Relaxed structures from a DFT study of these cases:
- the reaction Zn(NMe3)* + NMe3(g) → Zn(NMe3)2* at a top Zn atom (originally bonded to 4 F and 1 O) on fluorinated wurtzite ZnO(10-10), with 11.9 F per nm²
- the reaction Zn(NMe3)2* + 2 F* → Zn vacancy + ZnF2(NMe3)2(g) at a top Zn atom (originally bonded to 4 F and 1 O) on fluorinated wurtzite ZnO(10-10), with 11.9 F per nm²
- the reaction Zn* + 2 F* → Zn vacancy + ZnF2(g) at a top Zn atom (originally bonded to 4 F and 1 O) on fluorinated wurtzite ZnO(10-10), with 11.9 F per nm²
- the reaction Zn* + 2 F* + 2 NMe3(g) → Zn vacancy + ZnF2(NMe3)2(g) at a top Zn atom (originally bonded to 4 F and 1 O) on fluorinated wurtzite ZnO(10-10), with 11.9 F per nm²
- a top Zn atom (originally bonded to 4 F and 1 O) carrying 1 NMe3 on fluorinated wurtzite ZnO(10-10), with 11.9 F per nm²
- a top Zn atom (originally bonded to 4 F and 1 O) carrying 2 NMe3 on fluorinated wurtzite ZnO(10-10), with 11.9 F per nm²

They can include metastable forms and reference structures, such as a clean host or a free molecule. Learned potentials proposed many of the starting structures, and made any amorphous part.

A slab (C6F32H18N2O48Zn64), relaxed in r2SCAN+rVV10 with the first 72 atoms held:
170
Lattice="12.232 0 0 -5.4269 10.9622 0 0 0 32.5" pbc="T T F"
F 7.604 2.604 6
F 3.189 5.344 6
F -1.225 8.085 6
F 6.592 10.825 6
F 5.708 0.108 6.566
F 1.293 2.848 6.566
F 9.11 5.589 6.566
F 4.696 8.329 6.566
Zn 0.763 1.065 7.164
Zn 8.58 3.806 7.164
Zn 4.166 6.546 7.164
Zn -0.249 9.287 7.164
Zn 6.806 1.475 7.353
Zn 2.391 4.216 7.353
Zn -2.023 6.957 7.353
Zn 5.794 9.697 7.353
O 2.419 0.333 7.753
O 10.237 3.073 7.753
O 5.822 5.814 7.753
O 1.407 8.554 7.753
F 8.484 0.379 7.923
F 4.069 3.119 7.923
F -0.345 5.86 7.923
F 7.472 8.6 7.923
O 11.643 0.29 8.563
Zn 10.093 1.431 8.645
O 7.228 3.031 8.563
Zn 5.678 4.171 8.645
O 2.813 5.771 8.563
Zn 1.264 6.912 8.645
O -1.601 8.512 8.563
Zn -3.151 9.652 8.645
Zn 3.641 1.34 8.679
Zn -0.774 4.081 8.679
Zn 7.043 6.822 8.679
Zn 2.629 9.562 8.679
F 5.519 0.695 8.988
F 1.105 3.436 8.988
F 8.922 6.176 8.988
F 4.507 8.917 8.988
Zn 12.2 0.006 10.413
Zn 7.785 2.747 10.413
Zn 3.371 5.487 10.413
Zn -1.044 8.228 10.413
O 9.46 1.704 10.505
O 5.045 4.444 10.505
O 0.63 7.185 10.505
O -3.784 9.925 10.505
O 3.331 1.725 10.573
O -1.083 4.466 10.573
O 6.734 7.206 10.573
O 2.319 9.947 10.573
Zn 6.114 0.017 10.766
Zn 1.699 2.757 10.766
Zn -2.716 5.498 10.766
Zn 5.102 8.238 10.766
Zn 9.171 0.023 11.44
Zn 10.832 2.724 11.447
Zn 4.756 2.763 11.44
Zn 0.342 5.504 11.44
Zn 6.417 5.465 11.447
Zn -4.073 8.244 11.44
Zn 2.002 8.205 11.447
Zn -2.412 10.946 11.447
O 0.27 1.677 11.48
O 6.446 1.766 11.519
O 8.087 4.417 11.48
O 2.031 4.507 11.519
O -2.384 7.247 11.519
O 3.673 7.158 11.48
O -0.742 9.898 11.48
O 5.433 9.988 11.519
O 2.491 0.293 13.341
O 8.645 0.367 13.305
Zn 0.806 1.325 13.345
O 10.304 3.036 13.325
O 4.238 3.097 13.323
Zn 8.606 4.035 13.344
O 5.918 5.772 13.345
Zn 4.286 6.873 13.32
O 1.487 8.548 13.323
O 7.643 8.627 13.308
Zn -0.204 9.558 13.346
Zn 6.967 1.394 13.38
Zn 2.571 4.13 13.369
O -0.192 5.821 13.353
Zn -1.855 6.864 13.363
Zn 5.969 9.682 13.396
Zn 7.357 6.854 14.013
Zn 3.918 1.364 14.117
O 5.55 0.318 14.249
O 1.146 3.05 14.194
Zn -0.508 4.083 14.176
O 2.932 5.845 14.212
O 8.968 5.791 14.219
Zn 1.264 6.799 14.198
O 4.567 8.591 14.23
Zn 2.875 9.634 14.226
O 7.211 3.086 14.314
O -1.602 8.551 14.295
O 11.707 0.366 14.414
Zn 9.985 1.365 14.365
Zn 5.534 4.123 14.439
Zn -3.281 9.622 14.412
F 6.807 7.53 15.816
F 3.254 1.872 15.921
F -1.369 4.289 15.964
F 0.758 7.504 16.037
O 2.374 10.066 16.05
Zn 1.48 2.922 16.134
Zn 9.186 5.347 16.105
Zn 3.334 5.537 16.143
Zn 4.926 8.175 16.104
Zn -1.077 8.312 16.125
Zn 0.59 10.858 16.128
O 9.327 1.653 16.175
Zn 7.75 2.774 16.185
F 1.447 4.901 16.165
Zn 0.161 0.21 16.277
O 4.894 4.396 16.269
O -3.765 9.92 16.312
F -2.545 7.148 16.81
F 6.137 1.762 16.867
F 5.429 9.932 16.911
O 3.621 7.197 17.013
O 7.933 4.421 17.086
O -0.61 9.799 17.116
O 0.245 1.91 17.172
Zn 2.222 8.458 17.186
Zn 8.992 0.013 17.374
Zn 10.602 2.468 17.389
Zn 7.994 8.267 17.415
Zn 4.406 2.816 17.543
Zn 6.254 5.142 17.614
Zn -2.299 10.514 17.612
H 0.886 6.038 17.83
F 2.463 3.439 17.97
F 6.826 6.945 18.232
F 3.713 1.179 18.448
F 2.66 9.67 18.62
F 9.912 1.069 18.695
F -1.144 3.74 18.748
H -0.616 6.048 18.759
C 0.459 6.214 18.814
F -3.197 9.163 18.778
F 5.308 3.974 18.859
Zn 0.749 3.283 18.988
H 2.985 5.592 18.983
H 0.644 7.249 19.145
H 1.514 0.415 19.176
H 11.971 0.384 19.358
N 1.056 5.267 19.779
C 0.689 0.513 19.872
C 2.485 5.602 19.948
H 2.587 6.603 20.385
N 0.744 1.862 20.472
H 2.846 1.85 20.571
H 2.972 4.87 20.592
H -4.628 10.715 20.652
H 10.895 1.941 20.753
H -0.681 5.151 20.954
C 0.362 5.441 21.065
C 1.998 1.979 21.244
C -0.432 2.012 21.354
H 0.413 6.49 21.382
H 2.05 2.959 21.718
H 0.839 4.829 21.831
H -0.4 2.973 21.86
H 2.033 1.209 22.023
H -0.428 1.213 22.105

A slab (C6F32H18N2O48Zn64), relaxed in r2SCAN+rVV10 with the first 72 atoms held:
170
Lattice="12.232 0 0 -5.4269 10.9622 0 0 0 32.5" pbc="T T F"
F 7.604 2.604 6
F 3.189 5.344 6
F -1.225 8.085 6
F 6.592 10.825 6
F 5.708 0.108 6.566
F 1.293 2.848 6.566
F 9.11 5.589 6.566
F 4.696 8.329 6.566
Zn 0.763 1.065 7.164
Zn 8.58 3.806 7.164
Zn 4.166 6.546 7.164
Zn -0.249 9.287 7.164
Zn 6.806 1.475 7.353
Zn 2.391 4.216 7.353
Zn -2.023 6.957 7.353
Zn 5.794 9.697 7.353
O 2.419 0.333 7.753
O 10.237 3.073 7.753
O 5.822 5.814 7.753
O 1.407 8.554 7.753
F 8.484 0.379 7.923
F 4.069 3.119 7.923
F -0.345 5.86 7.923
F 7.472 8.6 7.923
O 11.643 0.29 8.563
Zn 10.093 1.431 8.645
O 7.228 3.031 8.563
Zn 5.678 4.171 8.645
O 2.813 5.771 8.563
Zn 1.264 6.912 8.645
O -1.601 8.512 8.563
Zn -3.151 9.652 8.645
Zn 3.641 1.34 8.679
Zn -0.774 4.081 8.679
Zn 7.043 6.822 8.679
Zn 2.629 9.562 8.679
F 5.519 0.695 8.988
F 1.105 3.436 8.988
F 8.922 6.176 8.988
F 4.507 8.917 8.988
Zn 12.2 0.006 10.413
Zn 7.785 2.747 10.413
Zn 3.371 5.487 10.413
Zn -1.044 8.228 10.413
O 9.46 1.704 10.505
O 5.045 4.444 10.505
O 0.63 7.185 10.505
O -3.784 9.925 10.505
O 3.331 1.725 10.573
O -1.083 4.466 10.573
O 6.734 7.206 10.573
O 2.319 9.947 10.573
Zn 6.114 0.017 10.766
Zn 1.699 2.757 10.766
Zn -2.716 5.498 10.766
Zn 5.102 8.238 10.766
Zn 9.171 0.023 11.44
Zn 10.832 2.724 11.447
Zn 4.756 2.763 11.44
Zn 0.342 5.504 11.44
Zn 6.417 5.465 11.447
Zn -4.073 8.244 11.44
Zn 2.002 8.205 11.447
Zn -2.412 10.946 11.447
O 0.27 1.677 11.48
O 6.446 1.766 11.519
O 8.087 4.417 11.48
O 2.031 4.507 11.519
O -2.384 7.247 11.519
O 3.673 7.158 11.48
O -0.742 9.898 11.48
O 5.433 9.988 11.519
O 2.494 0.324 13.334
O 8.65 0.338 13.331
O 10.294 3.022 13.321
O 4.255 3.106 13.317
Zn 8.615 4.046 13.338
O -0.207 5.831 13.326
O 5.893 5.787 13.335
Zn 4.223 6.843 13.346
O 1.502 8.572 13.314
O 7.636 8.612 13.306
Zn -0.191 9.571 13.345
Zn 0.805 1.351 13.351
Zn 6.994 1.388 13.38
Zn 2.585 4.123 13.372
Zn -1.865 6.893 13.374
Zn 5.943 9.64 13.382
Zn 3.96 1.35 14.088
Zn -0.536 4.093 14.122
Zn 7.33 6.857 14.051
O 1.137 3.1 14.231
O 8.958 5.8 14.219
Zn 1.235 6.841 14.163
O 4.531 8.573 14.226
O 5.586 0.316 14.269
O 11.688 0.346 14.333
O 7.264 3.068 14.338
O 2.863 5.81 14.314
O -1.585 8.577 14.292
Zn 2.843 9.641 14.326
Zn 9.983 1.356 14.392
Zn 5.596 4.112 14.39
Zn -3.269 9.623 14.372
F 6.731 7.524 15.841
F 3.311 1.966 15.857
F -1.252 4.369 15.946
F 0.644 7.384 15.959
Zn 1.425 2.788 16.133
Zn 9.271 5.364 16.092
Zn 4.827 8.222 16.113
Zn -1.044 8.389 16.149
Zn 0.077 0.124 16.189
O 9.439 1.65 16.23
Zn 7.88 2.775 16.202
O 5.053 4.445 16.225
Zn 3.467 5.59 16.183
O -3.786 9.924 16.241
O 2.349 9.949 16.18
Zn 0.624 10.829 16.163
F -2.576 7.228 16.727
F 6.231 1.761 16.869
F 5.387 9.932 16.943
F 2.221 4.306 17.015
O 0.255 1.749 17.107
O 8.069 4.417 17.126
O 3.62 7.22 17.091
O -0.744 9.944 17.112
Zn 4.554 2.863 17.377
Zn 7.968 8.353 17.377
Zn 9.003 0.052 17.451
Zn 2.109 8.339 17.497
Zn 10.782 2.5 17.551
Zn 6.38 5.17 17.578
Zn -2.431 10.704 17.576
F 3.522 1.478 18.307
F 6.966 6.939 18.262
F 0.828 7.172 18.542
F -0.882 4.12 18.609
H -2.536 6.728 18.744
F 2.783 9.725 18.721
F 9.826 1.286 18.761
F 5.361 3.986 18.786
F -3.341 9.383 18.766
H 2.997 5.511 18.874
H 1.885 3.281 18.954
Zn 0.092 5.594 19.396
H 9.33 5.22 19.592
C -2.68 6.278 19.72
H -1.031 8.354 19.702
C 1.835 3.382 20.032
C 2.913 5.555 19.955
H 8.72 6.783 20.22
H 2.827 6.6 20.251
H 0.963 2.836 20.391
N 1.704 4.815 20.392
H 3.805 5.104 20.398
H 2.747 2.968 20.473
N -1.436 6.444 20.505
C -1.161 7.888 20.677
H -1.998 8.37 21.192
H -0.245 8.017 21.254
H -1.792 4.745 21.695
C -1.655 5.819 21.821
C 1.613 4.92 21.859
H 1.505 5.965 22.149
H 0.763 4.344 22.22
H 2.527 4.522 22.314
H -2.556 6.239 22.282
H -0.807 6.011 22.474

A molecule (C6F2H18N2Zn), relaxed in r2SCAN+rVV10:
29
C6F2H18N2Zn
Zn -0.605 0.703 -0.478
F -1.583 -0.093 -1.811
F -0.376 2.366 0.26
N 1.338 0.351 -1.198
C 1.379 1.266 -2.352
C 1.512 -1.033 -1.652
C 2.363 0.731 -0.221
H 2.351 1.205 -2.86
H 0.585 0.992 -3.046
H 1.214 2.283 -1.999
H 2.464 -1.156 -2.184
H 1.505 -1.701 -0.791
H 0.683 -1.292 -2.309
H 3.364 0.71 -0.673
H 2.343 0.032 0.616
H 2.14 1.731 0.147
N -1.349 -0.337 1.19
C -1.449 -1.778 0.94
C -2.696 0.247 1.306
C -0.575 -0.053 2.402
H -1.955 -1.933 -0.012
H -2.001 -2.281 1.745
H -0.448 -2.207 0.882
H -3.237 -0.194 2.153
H -2.601 1.323 1.451
H -3.243 0.056 0.383
H 0.411 -0.512 2.32
H -0.457 1.026 2.497
H -1.076 -0.454 3.293

A molecule (C6F2H18N2Zn), relaxed in r2SCAN+rVV10:
29
C6F2H18N2Zn
Zn 0.582 -0.847 0.219
F 1.173 -0.796 1.954
F 0.7 -1.939 -1.25
N 1.508 0.882 -0.532
C 2.921 0.468 -0.536
C 1.326 2.031 0.361
C 1.074 1.188 -1.899
H 3.213 0.206 0.481
H 3.561 1.279 -0.907
H 3.03 -0.406 -1.177
H 0.283 2.348 0.336
H 1.582 1.729 1.375
H 1.956 2.875 0.051
H 1.69 1.983 -2.34
H 0.035 1.519 -1.885
H 1.147 0.283 -2.5
N -1.495 -0.9 0.538
C -1.914 0.032 1.589
C -2.244 -0.685 -0.704
C -1.673 -2.288 0.997
H -1.804 1.056 1.231
H -1.272 -0.109 2.457
H -2.964 -0.133 1.866
H -2.13 0.352 -1.022
H -3.313 -0.893 -0.561
H -1.839 -1.34 -1.475
H -1.316 -2.964 0.221
H -2.731 -2.493 1.209
H -1.085 -2.438 1.902
